Relaxed structures: bilayer NbCoTe4

The layers stand free in vacuum.

One layer alone (2 Co, 2 Nb and 8 Te atoms), relaxed in r2SCAN+rVV10:
12
Lattice="3.6657 0 0 0 12.4062 0 0 0 25.92" pbc="T T F"
Te 1.833 8.418 14.425
Te 1.833 2.645 14.5
Te 0 11.701 14.652
Te 0 5.536 15.044
Co 0 3.246 16.239
Nb 1.833 0.672 16.29
Nb 0 9.295 16.303
Co 1.833 6.721 16.356
Te 1.833 4.431 17.55
Te 1.833 10.672 17.942
Te 0 7.321 18.094
Te 0 1.548 18.169
